Relaxed structures: I4/mmm Pa(110) on Fm-3m Cu(111)

4 cells of Pa(110) on 7 of Cu(111), with [1-11] along [2-31]; the film is strained by +5.0% and +4.6% in the plane and −4.5% along its normal. The learned potential PET-MAD placed the film on the substrate, for up to three pairs of terminations. DFT then relaxed up to 6 Å on each side of the interface, with the rest of the substrate held and the rest of the film rigid, and the same atoms of each slab alone.

The strained slab of I4/mmm Pa(110) alone (Pa20), relaxed in r2SCAN+rVV10:
20
Lattice="-1.262 6.5574 0 -5.0479 -4.3716 0 0 0 24" pbc="T T F"
Pa -4.21 -1.626 6.725
Pa -1.69 0.559 6.716
Pa -4.847 1.649 6.73
Pa -2.317 3.838 6.724
Pa -2.636 -2.162 9.374
Pa -0.113 0.019 9.362
Pa -3.265 1.114 9.373
Pa -0.747 3.299 9.372
Pa -4.202 -1.599 12.003
Pa -1.679 0.587 12.003
Pa -4.833 1.68 12.003
Pa -2.309 3.866 12.003
Pa -2.958 -0.515 14.609
Pa -0.434 1.67 14.609
Pa -3.589 2.763 14.609
Pa -1.065 4.949 14.609
Pa -4.245 -1.59 17.174
Pa -1.721 0.596 17.174
Pa -4.876 1.689 17.174
Pa -2.352 3.875 17.174
